Relaxed point defects in Ba2In2O5 (Ima2)

Each is one defect in a periodic cell, named by the atoms that it adds and removes. Nearby atoms may have rearranged, and its site needn't be the most stable one. Unless it was free, the lattice is the bulk crystal's, which may come from another functional.

One In vacancy (Ba20In19O50, net moment 1 μB), relaxed in r2SCAN:
89
Lattice="-8.3544 3.0677 8.9738 0 6.1353 17.9477 16.7088 6.1353 -11.9651" pbc="T T T"
O 14.426 5.831 -9.089
O 16.592 7.645 -7.447
O 12.534 6.968 -6.753
Ba 10.18 6.037 -5.92
O 8.185 4.576 -4.46
O 12.533 8.206 -3.758
Ba 6.425 2.968 -3.004
O 10.583 5.809 -3.025
In 8.273 6.114 -2.96
Ba 10.182 9.165 -2.92
Ba 14.855 9.206 -2.942
O 8.457 7.629 -1.454
O 8.071 4.575 -1.427
O 4.19 5.476 -0.757
O 3.362 2.266 -0.371
O 14.431 9.528 -0.178
O 10.613 9.494 -0.145
In 8.311 9.197 0.012
Ba 6.428 6.221 0.099
In 12.53 8.85 0.143
O -0.109 1.559 1.503
O 8.469 7.702 1.559
O 12.535 8.428 2.18
O 2.322 6.389 2.937
O 6.044 6.381 2.95
Ba 10.194 9.348 3.041
Ba 1.813 2.959 3.112
Ba 6.532 9.097 3.062
In 4.18 5.742 3.529
O 0.062 4.627 4.519
O 8.548 7.648 4.525
O 8.17 10.764 4.533
O 4.181 5.752 5.648
O -2.288 3.357 5.823
O 10.637 9.578 5.802
O 6.127 8.869 5.941
In -0.038 3.082 6.018
Ba 1.713 6.241 6.021
Ba 6.658 6.238 6.019
In 8.435 9.186 6.015
Ba 10.199 12.159 5.955
Ba 14.855 12.152 5.957
In -4.174 2.683 6.223
In 4.18 9.442 6.208
O 8.231 10.708 7.507
O -0.092 4.625 7.575
O -3.984 5.043 7.784
O 4.181 10.021 8.227
O 2.328 6.524 8.815
O 10.635 11.968 8.853
In 0.231 6.161 9.012
Ba 1.804 9.187 9.003
Ba 6.557 9.18 9.001
In 8.392 12.267 8.974
In 4.18 5.697 9.077
In 12.531 12.665 9.154
O 0.104 4.636 10.472
O -0.177 7.613 10.507
O 8.24 10.769 10.519
O 8.468 13.777 10.497
O 2.309 8.847 11.786
O 6.059 8.86 11.821
In 0.047 9.198 11.986
Ba 6.52 12.412 12.009
Ba -1.797 6.048 12.113
Ba 1.859 6.213 12.054
In 4.177 9.632 12.077
O -4.177 6.733 12.706
O -0.041 7.694 13.503
O 8.527 13.816 13.501
O 4.173 10.15 14.082
O 6.075 12.629 14.753
In -4.178 6.684 14.949
O -6.154 5.944 14.983
O -2.204 5.937 14.972
In 0.037 6.145 14.998
Ba 1.983 9.07 15.051
In 4.179 11.928 15.191
O 0.277 10.712 16.527
O 0.047 7.671 16.554
O -4.178 6.929 17.115
O -2.322 9.593 17.805
In -0.221 9.217 17.987
Ba 1.941 12.347 18.03
O 0.187 10.674 19.477
O -4.177 8.365 20.111
In -0.012 12.262 20.941
Ba -1.853 9.281 21.02
O -6.07 9.474 23.787

La in place of one Ba atom (Ba19In20LaO50, charge +1), loosely relaxed in r2SCAN:
90
Lattice="-8.3544 3.0677 8.9738 8.3544 3.0677 8.9738 -8.3544 9.203 -2.9913" pbc="T T T"
O -6.04 9.516 -0.448
O -2.265 3.365 -0.166
Ba -6.52 6.029 0.006
In -8.35 9.196 -0.031
O -0.063 1.5 1.423
O -8.193 7.689 1.464
O -8.45 10.712 1.468
O -4.202 8.382 2.13
O -2.289 5.8 2.817
O -6.077 5.811 2.855
Ba -1.817 3.154 3.006
Ba -10.175 9.129 2.98
Ba -6.516 9.285 3.033
Ba -1.849 9.272 2.979
In -4.179 6.524 3.101
O 0.109 4.625 4.485
O -8.239 7.652 4.48
O -0.147 7.66 4.471
O -8.468 10.764 4.478
O -4.162 6.992 5.136
O -12.786 11.573 5.31
O 2.303 2.731 5.802
O -10.67 8.95 5.79
O -6.055 9.533 5.832
O -2.265 9.546 5.847
O -6.08 3.413 5.862
O -2.296 3.355 5.907
In 0.017 3.065 5.96
Ba -1.831 6.047 5.988
Ba -6.504 6.055 5.96
Ba 1.842 6.214 5.987
In -8.354 9.214 5.958
In 0.024 9.202 5.952
Ba -6.527 12.193 5.997
Ba -1.882 12.184 5.984
In 4.187 3.449 6.131
In -4.162 8.821 6.129
In -12.569 9.634 6.142
In -4.206 2.696 6.205
O 0.248 10.804 7.382
O -8.388 4.514 7.544
O 0.145 4.578 7.473
O -8.197 7.681 7.462
O -0.137 7.721 7.489
O -8.483 10.708 7.477
O 4.157 3.915 8.165
O -4.202 8.304 8.155
O -12.52 9.983 8.196
O -6.033 5.602 8.836
O -2.278 5.79 8.808
O 2.285 6.457 8.844
O -2.279 11.948 8.813
O -6.061 11.967 8.846
O -10.643 12.595 8.805
In -8.363 6.148 8.941
In -0.003 6.132 8.948
Ba -1.85 3.141 8.964
La -6.693 3.221 8.979
Ba -10.176 9.12 8.979
Ba -6.514 9.317 8.978
Ba -1.856 9.265 8.977
In -8.366 12.271 8.952
In 4.181 5.762 9.13
In -4.181 6.454 9.118
In -12.54 11.881 9.056
In -4.169 12.673 9.153
O 0.119 4.621 10.469
O -8.19 7.618 10.47
O -0.148 7.638 10.471
O -8.494 10.756 10.463
O -8.238 13.765 10.49
O -4.177 6.962 11.142
O 4.191 5.318 11.175
O -4.176 13.122 11.202
O -6.07 9.521 11.813
O -2.287 9.537 11.786
In -8.35 9.201 11.937
In -0.006 9.203 11.933
Ba -6.508 6.041 11.964
Ba -1.829 6.048 11.974
Ba 1.821 6.218 11.972
Ba -6.526 12.174 11.962
In -4.175 8.818 12.101
O -0.147 7.716 13.481
O -8.084 13.922 13.539
O -4.157 8.364 14.14
O -6.065 11.912 14.8
O -2.262 5.804 14.875
In 0.005 6.136 14.924
Ba -1.838 9.321 14.944

La in place of one Ba atom (Ba19In20LaO50, charge +1), relaxed in HSE06:
90
Lattice="-8.3544 3.0677 8.9738 8.3544 3.0677 8.9738 -8.3544 9.203 -2.9913" pbc="T T T"
O -6.024 9.52 -0.448
O -2.284 3.371 -0.168
Ba -6.529 6.023 0.004
In -8.355 9.194 -0.034
O -0.061 1.495 1.416
O -8.194 7.69 1.46
O -8.452 10.713 1.463
O -4.203 8.392 2.142
O -6.064 5.81 2.847
O -2.301 5.801 2.809
Ba -1.809 3.168 3.004
Ba -10.167 9.117 2.982
Ba -6.525 9.296 3.036
Ba -1.84 9.287 2.979
In -4.178 6.538 3.112
O 0.109 4.625 4.479
O -8.239 7.653 4.475
O -0.145 7.664 4.467
O -8.466 10.766 4.474
O -4.162 6.975 5.151
O -12.78 11.564 5.313
O 2.318 2.729 5.792
O -6.074 3.415 5.846
O -10.684 8.953 5.783
O -6.042 9.532 5.824
O -2.281 9.543 5.847
O -2.314 3.359 5.91
In 0.027 9.205 5.949
In 0.019 3.067 5.957
Ba -6.517 6.043 5.955
Ba -1.819 6.035 5.987
Ba 1.832 6.223 5.984
In -8.351 9.215 5.952
Ba -6.535 12.183 5.997
Ba -1.879 12.166 5.98
In 4.184 3.466 6.144
In -4.165 8.799 6.141
In -4.215 2.688 6.212
In -12.573 9.637 6.157
O 0.247 10.809 7.377
O -8.381 4.511 7.548
O 0.149 4.581 7.468
O -8.202 7.68 7.459
O -0.135 7.722 7.483
O -8.483 10.708 7.471
O 4.155 3.907 8.18
O -4.202 8.308 8.171
O -12.521 9.977 8.208
O -6.02 5.6 8.829
O -2.286 5.793 8.805
O 2.298 6.464 8.836
O -2.293 11.946 8.814
O -6.044 11.962 8.844
O -10.654 12.596 8.802
In -8.377 6.149 8.938
In -0.001 6.134 8.944
In -8.365 12.272 8.946
La -6.677 3.231 8.986
Ba -1.84 3.16 8.962
Ba -10.17 9.112 8.978
Ba -6.522 9.328 8.973
Ba -1.842 9.276 8.975
In 4.177 5.749 9.145
In -4.181 6.461 9.13
In -12.54 11.871 9.067
In -4.168 12.688 9.169
O 0.123 4.622 10.464
O -8.193 7.619 10.463
O -0.147 7.64 10.467
O -8.493 10.757 10.458
O -8.239 13.768 10.484
O 4.194 5.327 11.191
O -4.179 6.95 11.156
O -4.176 13.115 11.219
O -6.059 9.518 11.804
O -2.301 9.538 11.783
In -8.349 9.203 11.933
In -0.006 9.203 11.929
Ba -6.518 6.027 11.96
Ba -1.822 6.036 11.965
Ba 1.818 6.231 11.963
Ba -6.531 12.163 11.964
In -4.175 8.803 12.111
O -0.15 7.712 13.475
O -8.08 13.926 13.538
O -4.157 8.375 14.152
O -6.055 11.906 14.795
O -2.277 5.805 14.871
In 0.003 6.136 14.923
Ba -1.825 9.333 14.943

La in place of one Ba atom (Ba19In20LaO50, atomic moments summing to 0.6 μB), loosely relaxed in HSE06:
90
Lattice="-8.3544 3.0677 8.9738 8.3544 3.0677 8.9738 -8.3544 9.203 -2.9913" pbc="T T T"
O -6.026 9.522 -0.457
O -2.265 3.362 -0.174
Ba -6.523 6.014 0.002
In -8.346 9.194 -0.038
O -0.062 1.5 1.417
O -8.179 7.69 1.457
O -8.447 10.712 1.461
O -4.203 8.384 2.139
O -6.071 5.809 2.849
O -2.292 5.8 2.81
Ba -1.807 3.171 3.005
Ba -10.162 9.116 2.98
Ba -6.522 9.296 3.038
Ba -1.842 9.281 2.973
In -4.178 6.524 3.11
O 0.118 4.626 4.477
O -8.234 7.651 4.472
O -0.146 7.663 4.462
O -8.469 10.766 4.472
O -4.157 6.985 5.148
O -12.784 11.566 5.306
O 2.314 2.729 5.793
O -6.069 3.416 5.815
O -10.671 8.952 5.788
O -6.049 9.532 5.826
O -2.262 9.543 5.844
O -2.298 3.353 5.906
Ba -6.511 6.045 5.947
In 0.034 9.203 5.945
In 0.023 3.067 5.954
Ba -1.815 6.033 5.981
Ba 1.838 6.219 5.98
In -8.35 9.214 5.951
Ba -6.535 12.183 5.995
Ba -1.871 12.167 5.973
In 4.191 3.45 6.143
In -4.159 8.818 6.134
In -12.569 9.628 6.147
In -4.208 2.692 6.198
O 0.258 10.804 7.376
O -8.371 4.509 7.543
O 0.154 4.579 7.466
O -8.191 7.68 7.456
O -0.135 7.721 7.483
O -8.484 10.707 7.47
O 4.16 3.906 8.181
O -4.197 8.312 8.166
O -12.519 9.982 8.2
O -6.022 5.599 8.829
O -2.277 5.792 8.798
O 2.294 6.455 8.838
O -2.273 11.948 8.81
O -6.054 11.967 8.842
O -10.646 12.598 8.8
In -8.358 6.148 8.934
In 0.001 6.131 8.943
In -8.365 12.27 8.945
La -6.689 3.228 8.99
Ba -1.833 3.162 8.959
Ba -10.17 9.108 8.975
Ba -6.519 9.331 8.971
Ba -1.841 9.273 8.974
In 4.185 5.755 9.141
In -4.174 6.458 9.122
In -12.536 11.877 9.063
In -4.162 12.67 9.16
O 0.127 4.622 10.464
O -8.186 7.618 10.461
O -0.149 7.637 10.465
O -8.499 10.753 10.454
O -8.24 13.764 10.484
O 4.201 5.319 11.188
O -4.173 6.952 11.151
O -4.169 13.108 11.214
O -6.063 9.514 11.802
O -2.29 9.539 11.781
In -8.347 9.201 11.93
In -0.004 9.203 11.926
Ba -6.51 6.033 11.961
Ba -1.819 6.036 11.964
Ba 1.825 6.23 11.962
Ba -6.526 12.156 11.954
In -4.171 8.811 12.106
O -0.157 7.713 13.475
O -8.056 13.923 13.534
O -4.149 8.364 14.149
O -6.054 11.896 14.792
O -2.259 5.803 14.886
In 0.016 6.135 14.921
Ba -1.824 9.334 14.938

Lu in place of one Ba atom (Ba19In20LuO50, charge +1), loosely relaxed in r2SCAN:
90
Lattice="-8.3544 3.0677 8.9738 8.3544 3.0677 8.9738 -8.3544 9.203 -2.9913" pbc="T T T"
O -6.034 9.529 -0.576
O -2.249 3.337 -0.181
Ba -6.517 6.026 0.005
In -8.349 9.189 -0.038
O -0.028 1.464 1.395
O -8.187 7.687 1.452
O -8.445 10.716 1.461
O -4.222 8.387 2.091
O -6.091 5.826 2.842
O -2.299 5.794 2.799
Ba -1.814 3.156 3.004
Ba -10.175 9.142 2.984
Ba -1.865 9.261 2.968
In -4.188 6.53 3.075
Ba -6.518 9.277 3.055
O 0.078 4.621 4.487
O -8.253 7.661 4.485
O -0.154 7.678 4.46
O -8.451 10.771 4.481
O -4.151 7.02 5.103
O -13.033 11.667 5.371
O -6.054 3.466 5.646
O 2.311 2.726 5.792
O -10.712 9.039 5.771
O -6.046 9.539 5.843
In 0.086 9.225 5.945
O -2.242 9.551 5.861
In 0.011 3.067 5.967
O -2.33 3.33 6.005
Ba -6.488 6.064 5.951
Ba -1.832 6.054 5.99
Ba 1.849 6.176 5.988
In -8.357 9.224 5.959
Ba -6.533 12.201 6.007
Ba -1.859 12.184 5.961
In 4.201 3.428 6.141
In -4.15 8.828 6.13
In -12.637 9.706 6.132
In -4.275 2.714 6.259
O 0.336 10.863 7.336
O 0.148 4.579 7.477
O -8.199 7.678 7.458
O -0.131 7.74 7.493
O -8.481 10.708 7.479
O -8.271 4.465 7.599
O -4.221 8.243 8.141
O 4.154 3.908 8.171
O -12.523 9.977 8.192
O -2.277 5.786 8.792
O -2.276 11.943 8.822
O -10.652 12.595 8.808
O -6.028 5.481 8.874
In -8.335 6.136 8.935
In -0.014 6.133 8.949
O 2.287 6.448 8.863
O -6.056 11.969 8.867
Ba -1.87 3.145 8.962
Ba -10.182 9.115 8.969
Ba -1.877 9.241 8.976
Ba -6.509 9.32 8.975
In -12.56 11.89 9.011
In -8.374 12.27 8.955
Lu -6.802 3.276 9.083
In 4.189 5.753 9.131
In -4.197 6.392 9.121
In -4.163 12.684 9.181
O 0.101 4.615 10.469
O -8.184 7.602 10.469
O -0.169 7.639 10.474
O -8.5 10.742 10.456
O -8.256 13.75 10.512
O -4.167 6.95 11.135
O 4.206 5.313 11.175
O -4.173 13.136 11.236
O -6.075 9.496 11.812
O -2.295 9.552 11.785
Ba 1.833 6.225 11.946
In -8.353 9.196 11.936
In -0.017 9.208 11.935
Ba -6.498 6.027 11.955
Ba -1.824 6.043 12
Ba -6.513 12.16 11.962
In -4.174 8.804 12.097
O -0.177 7.733 13.503
O -7.907 13.997 13.6
O -4.137 8.335 14.133
O -6.048 11.819 14.79
O -2.232 5.794 14.949
In 0.079 6.137 14.942
Ba -1.843 9.352 14.938

Lu in place of one Ba atom (Ba19In20LuO50, charge -1), loosely relaxed in r2SCAN:
90
Lattice="-8.3544 3.0677 8.9738 8.3544 3.0677 8.9738 -8.3544 9.203 -2.9913" pbc="T T T"
O -2.311 3.359 -0.274
O -6.239 9.635 -0.232
Ba -6.418 6.118 -0.088
In -8.459 9.152 -0.02
O -8.225 7.625 1.422
O -0.128 1.536 1.484
O -8.622 10.696 1.493
O -4.249 8.399 1.861
O -2.367 5.796 2.713
O -6.037 5.793 2.753
Ba -6.536 9.301 2.912
In -8.251 6.096 2.954
In -0.134 6.122 2.953
In -4.201 6.641 2.994
Ba -10.216 9.024 2.99
Ba 1.732 3.097 3.067
Ba -1.943 3.165 3.059
O -8.175 7.614 4.445
O -0.035 4.615 4.507
O -0.19 7.594 4.48
O -8.492 10.724 4.461
O -4.165 7.048 5.023
O 2.252 2.741 5.812
O -5.913 3.401 5.817
O -10.686 8.848 5.773
O -6.07 9.463 5.848
In -12.583 9.859 5.814
Ba 1.811 6.177 5.944
In -8.42 9.173 5.925
In 0.152 9.224 5.917
Ba -6.535 12.098 5.946
Ba -1.782 12.07 5.889
In -0.149 3.057 5.99
O -2.399 3.388 6.021
O -2.268 9.465 5.973
In 4.176 3.386 6.09
Ba -6.434 6.054 6.053
Ba -1.883 6.109 6.071
In -4.178 8.778 6.184
In -4.213 2.421 6.486
O 0.456 10.972 7.221
O -8.26 7.639 7.421
O 0.147 4.58 7.474
O -0.049 7.785 7.497
O -8.516 10.671 7.452
O -8.211 4.381 7.678
O -12.532 10.212 7.882
O 4.179 3.792 8.142
O -4.258 7.924 8.108
O -2.281 11.743 8.73
In -12.557 12.128 8.728
O 2.344 6.497 8.772
O -6.02 11.757 8.786
O -2.129 5.955 8.907
In -8.487 6.163 8.945
Ba -10.297 9.185 8.871
In -8.291 12.234 8.93
O -10.527 12.6 8.895
Ba -1.841 3.247 9.04
In 4.18 5.659 9.04
In 0.104 6.138 8.958
Ba -1.903 9.026 8.997
Ba -6.536 9.119 8.97
O -6.286 5.833 9.069
In -4.151 12.538 9.054
In -4.189 6.084 9.284
Lu -6.655 3.659 9.469
O -4.428 3.897 9.66
O 0.268 4.586 10.45
O -8.486 10.727 10.441
O -8.088 13.772 10.437
O -8.365 7.634 10.479
O -0.047 7.608 10.498
O 4.207 5.173 11.062
O -4.148 13.064 11.054
O -4.153 6.821 11.262
O -6.095 9.354 11.811
O -2.268 9.414 11.823
Ba -6.496 12.052 11.913
Ba -10.192 12.363 11.857
Ba -1.716 6.048 12.024
Ba 1.952 6.207 11.985
In -4.171 8.718 12.114
O -8.248 13.677 13.324
O -0.008 7.693 13.544
O -4.176 8.34 14.17
O -6.013 11.826 14.727
O -2.256 5.817 14.823
Ba -1.812 9.263 14.889
In 0.253 6.086 14.985

Lu in place of one Ba atom (Ba19In20LuO50, charge +1), relaxed in HSE06:
90
Lattice="-8.3544 3.0677 8.9738 8.3544 3.0677 8.9738 -8.3544 9.203 -2.9913" pbc="T T T"
O -6.02 9.53 -0.561
O -2.268 3.34 -0.183
Ba -6.526 6.017 0.01
In -8.36 9.184 -0.037
O -0.026 1.456 1.391
O -8.193 7.685 1.451
O -8.45 10.718 1.455
O -4.22 8.401 2.108
O -6.079 5.828 2.837
O -2.311 5.796 2.79
Ba -1.807 3.169 2.999
Ba -10.178 9.134 2.986
Ba -1.855 9.279 2.969
In -4.186 6.547 3.088
Ba -6.528 9.293 3.051
O 0.077 4.624 4.483
O -8.255 7.664 4.48
O -0.15 7.683 4.457
O -8.449 10.773 4.476
O -4.152 6.999 5.121
O -13.013 11.638 5.356
O -6.046 3.459 5.635
O 2.327 2.727 5.782
O -10.725 9.038 5.762
O -6.032 9.539 5.832
Ba -6.501 6.044 5.95
In 0.091 9.227 5.944
O -2.26 9.551 5.864
In 0.014 3.068 5.962
O -2.344 3.343 6.002
Ba -1.821 6.048 5.992
Ba 1.841 6.192 5.987
In -8.353 9.226 5.954
Ba -6.536 12.191 6.008
Ba -1.855 12.164 5.956
In -4.152 8.806 6.141
In -12.636 9.701 6.148
In 4.2 3.447 6.15
In -4.276 2.706 6.254
O 0.331 10.865 7.335
O 0.151 4.583 7.471
O -8.207 7.674 7.453
O -0.128 7.742 7.49
O -8.481 10.707 7.474
O -8.268 4.462 7.602
O 4.153 3.9 8.184
O -4.22 8.252 8.157
O -12.526 9.974 8.205
O -2.282 5.791 8.795
O -2.294 11.941 8.82
O -10.661 12.598 8.802
O -6.016 5.496 8.868
In -8.35 6.133 8.932
In -0.01 6.135 8.946
O 2.3 6.454 8.855
O -6.04 11.961 8.861
In -8.373 12.272 8.95
Ba -1.864 3.158 8.953
Ba -10.178 9.105 8.968
Ba -6.518 9.33 8.971
Ba -1.866 9.255 8.975
In -12.558 11.882 9.026
Lu -6.765 3.288 9.091
In 4.185 5.739 9.144
In -4.196 6.404 9.134
In -4.166 12.696 9.191
O 0.105 4.615 10.464
O -8.189 7.6 10.462
O -0.165 7.641 10.471
O -8.499 10.744 10.451
O -8.252 13.753 10.506
O 4.207 5.321 11.189
O -4.169 6.936 11.151
O -4.181 13.127 11.246
O -6.064 9.496 11.804
O -2.31 9.548 11.783
Ba 1.829 6.237 11.941
In -8.352 9.2 11.932
In -0.018 9.206 11.934
Ba -6.509 6.013 11.952
Ba -1.813 6.036 11.996
Ba -6.52 12.148 11.963
In -4.176 8.788 12.107
O -0.176 7.728 13.5
O -7.916 13.994 13.597
O -4.14 8.35 14.146
O -6.042 11.823 14.789
O -2.247 5.796 14.939
In 0.084 6.136 14.942
Ba -1.836 9.361 14.933

Lu in place of one Ba atom (Ba19In20LuO50, charge -1), relaxed in HSE06:
90
Lattice="-8.3544 3.0677 8.9738 8.3544 3.0677 8.9738 -8.3544 9.203 -2.9913" pbc="T T T"
O -2.316 3.353 -0.285
O -6.236 9.637 -0.221
Ba -6.431 6.108 -0.087
In -8.466 9.154 -0.026
O -8.234 7.625 1.411
O -0.13 1.536 1.484
O -8.624 10.698 1.489
O -4.246 8.417 1.887
O -6.029 5.799 2.745
O -2.375 5.806 2.708
In -8.249 6.098 2.946
In -0.137 6.123 2.945
Ba -6.54 9.318 2.907
In -4.199 6.658 3.003
Ba -10.206 9.017 2.992
Ba 1.726 3.09 3.066
Ba -1.924 3.181 3.058
O -8.179 7.617 4.435
O -0.03 4.61 4.5
O -0.182 7.592 4.472
O -8.485 10.727 4.459
O -4.168 7.016 5.041
O 2.268 2.739 5.799
O -5.913 3.384 5.809
O -10.679 8.855 5.766
O -6.058 9.469 5.849
In -12.578 9.844 5.819
Ba 1.806 6.193 5.938
In -8.413 9.175 5.922
In 0.15 9.22 5.912
Ba -6.538 12.09 5.946
Ba -1.777 12.053 5.88
In -0.15 3.056 5.989
O -2.399 3.381 6.027
O -2.287 9.464 5.988
In 4.17 3.409 6.106
Ba -6.451 6.034 6.05
Ba -1.867 6.095 6.068
In -4.185 8.744 6.199
In -4.21 2.414 6.466
O 0.45 10.971 7.215
O -8.261 7.634 7.417
O -8.512 10.672 7.448
O 0.147 4.586 7.468
O -0.046 7.786 7.494
O -8.196 4.368 7.681
O -12.538 10.202 7.886
O -4.261 7.941 8.137
O 4.174 3.801 8.16
O -2.289 11.753 8.724
In -12.558 12.122 8.732
O 2.355 6.492 8.765
O -6.002 11.766 8.777
O -2.135 5.947 8.904
In -8.487 6.157 8.944
Ba -10.285 9.186 8.87
In -8.286 12.234 8.921
O -10.533 12.608 8.895
Ba -1.841 3.263 9.04
In 0.105 6.137 8.955
Ba -1.906 9.032 8.993
Ba -6.54 9.13 8.969
In 4.183 5.659 9.063
O -6.285 5.836 9.079
In -4.145 12.557 9.064
In -4.191 6.08 9.308
Lu -6.645 3.658 9.48
O -4.414 3.898 9.663
O 0.258 4.585 10.443
O -8.47 10.731 10.434
O -8.089 13.771 10.427
O -8.368 7.637 10.472
O -0.053 7.607 10.495
O 4.212 5.199 11.088
O -4.147 13.042 11.069
O -4.152 6.808 11.287
O -6.076 9.36 11.801
O -2.286 9.419 11.825
Ba -10.186 12.375 11.84
Ba -6.501 12.038 11.907
Ba -1.711 6.036 12.024
Ba 1.936 6.217 11.985
In -4.172 8.701 12.128
O -8.265 13.663 13.306
O -0.015 7.693 13.54
O -4.179 8.354 14.184
O -6.015 11.835 14.713
O -2.283 5.81 14.818
Ba -1.814 9.283 14.88
In 0.255 6.084 14.978

Lu in place of one Ba atom (Ba19In20LuO50, atomic moments summing to 0.6 μB), relaxed in HSE06:
90
Lattice="-8.3544 3.0677 8.9738 8.3544 3.0677 8.9738 -8.3544 9.203 -2.9913" pbc="T T T"
O -6.029 9.523 -0.56
O -2.255 3.324 -0.184
Ba -6.528 6.012 0.011
In -8.364 9.178 -0.036
O -0.04 1.452 1.395
O -8.188 7.679 1.451
O -8.457 10.71 1.457
O -4.22 8.393 2.113
O -6.087 5.824 2.846
O -2.304 5.789 2.791
Ba -1.806 3.158 2.995
Ba -10.176 9.13 2.987
Ba -6.53 9.285 3.05
Ba -1.85 9.267 2.972
In -4.185 6.532 3.089
O 0.074 4.617 4.487
O -8.256 7.655 4.48
O -0.151 7.673 4.459
O -8.452 10.765 4.48
O -4.151 6.999 5.123
O -13.017 11.64 5.366
O -6.046 3.46 5.624
O 2.316 2.721 5.784
O -10.718 9.025 5.768
O -6.045 9.526 5.831
Ba -6.502 6.042 5.945
In 0.091 9.217 5.946
O -2.246 9.54 5.865
In 0.008 3.06 5.965
O -2.336 3.335 6.015
Ba -1.821 6.045 5.998
Ba 1.842 6.177 5.987
In -8.354 9.217 5.957
Ba -6.535 12.182 6.011
Ba -1.869 12.157 5.951
In 4.202 3.422 6.15
In -4.152 8.814 6.14
In -12.636 9.691 6.149
In -4.276 2.704 6.258
O 0.33 10.859 7.335
O 0.155 4.574 7.475
O -8.199 7.664 7.454
O -0.13 7.734 7.496
O -8.481 10.698 7.478
O -8.268 4.449 7.604
O 4.147 3.894 8.183
O -4.22 8.245 8.157
O -12.525 9.965 8.211
O -2.275 5.787 8.801
O -2.281 11.927 8.818
O -10.654 12.588 8.813
O -6.026 5.488 8.881
In -8.337 6.125 8.933
O 2.292 6.445 8.868
O -6.052 11.953 8.867
Ba -1.863 3.152 8.958
In -0.007 6.126 8.95
Ba -10.176 9.093 8.965
Ba -1.863 9.244 8.978
Ba -6.519 9.319 8.973
In -12.56 11.88 9.026
In -8.37 12.263 8.954
Lu -6.777 3.273 9.092
In 4.187 5.738 9.143
In -4.196 6.391 9.133
In -4.163 12.672 9.187
O 0.108 4.607 10.469
O -8.188 7.593 10.464
O -0.167 7.631 10.476
O -8.503 10.734 10.453
O -8.251 13.745 10.51
O 4.208 5.305 11.191
O -4.165 6.93 11.153
O -4.18 13.119 11.246
O -6.071 9.483 11.808
O -2.302 9.542 11.786
Ba 1.831 6.228 11.94
In -8.355 9.19 11.934
In -0.019 9.198 11.934
Ba -6.509 6.007 11.954
Ba -1.808 6.028 11.999
Ba -6.525 12.138 11.967
In -4.175 8.786 12.107
O -0.181 7.722 13.504
O -7.903 13.984 13.596
O -4.135 8.333 14.146
O -6.043 11.805 14.796
In 0.09 6.128 14.943
Ba -1.834 9.346 14.937
O -2.234 5.786 14.954

Zr in place of one In atom (Ba20In19O50Zr, charge +1), loosely relaxed in r2SCAN:
90
Lattice="-8.3544 3.0677 8.9738 8.3544 3.0677 8.9738 -8.3544 9.203 -2.9913" pbc="T T T"
O -2.268 3.364 -0.131
O -6.179 9.443 -0.093
Ba -6.517 6.01 0.001
Zr -8.355 9.201 -0.021
O -0.11 1.508 1.515
O -8.242 7.727 1.456
O -8.467 10.676 1.456
O -4.184 8.394 2.193
O -6.077 5.832 2.816
O -2.291 5.821 2.829
Ba -1.837 3.189 2.986
Ba -10.204 9.118 3.048
Ba -6.507 9.288 3.047
Ba -1.827 9.284 2.991
In -4.182 6.529 3.133
O 0.141 4.613 4.472
O -8.226 7.649 4.473
O -0.137 7.636 4.483
O -8.487 10.759 4.47
O -4.178 6.967 5.174
O -12.512 11.426 5.159
O 2.285 2.73 5.801
O -6.062 3.385 5.843
O -2.27 3.37 5.79
O -10.646 8.867 5.848
O -6.071 9.528 5.835
O -2.286 9.54 5.862
Ba -1.839 12.186 5.92
In 0.006 3.069 5.954
Ba -6.525 6.049 5.986
Ba -1.827 6.043 5.981
Ba 1.824 6.229 5.982
In -8.356 9.203 5.963
In -0.011 9.202 5.959
Ba -6.528 12.187 5.99
In -4.165 2.679 6.11
In 4.171 3.451 6.116
In -4.18 8.818 6.134
In -12.534 9.585 6.138
O -8.473 4.561 7.484
O 0.134 4.582 7.473
O -8.217 7.688 7.471
O -0.135 7.714 7.486
O -8.493 10.715 7.474
O 0.111 10.756 7.501
O 4.166 3.897 8.157
O -4.19 8.366 8.173
O -12.545 10.046 8.176
O -2.286 5.817 8.809
O 2.289 6.452 8.832
O -6.029 11.932 8.81
O -10.682 12.611 8.812
Ba -6.509 3.14 8.912
O -6.069 5.786 8.859
In -8.344 6.126 8.948
In -0.003 6.134 8.949
O -2.176 12.023 8.877
In -8.354 12.269 8.946
Ba -1.828 3.159 8.979
Ba -10.184 9.113 8.972
Ba -1.848 9.247 8.983
Ba -6.53 9.289 8.978
In 4.181 5.745 9.122
In -4.179 6.51 9.124
In -12.567 11.891 9.13
In -4.142 12.644 9.126
O 0.13 4.63 10.474
O -8.222 7.619 10.474
O -0.139 7.657 10.46
O -8.487 10.76 10.458
O -8.218 13.77 10.465
O 4.193 5.286 11.162
O -4.166 6.968 11.164
O -4.171 13.082 11.16
O -6.071 9.52 11.816
O -2.283 9.541 11.79
In -8.354 9.202 11.935
In -0.002 9.204 11.939
Ba -6.509 6.085 11.971
Ba -1.823 6.051 11.971
Ba 1.833 6.22 11.961
Ba -6.526 12.178 11.965
In -4.171 8.829 12.112
O -0.124 7.696 13.461
O -8.229 13.83 13.467
O -4.176 8.38 14.151
O -2.282 5.816 14.822
O -6.087 11.973 14.836
In 0.004 6.129 14.922
Ba -1.822 9.28 14.967
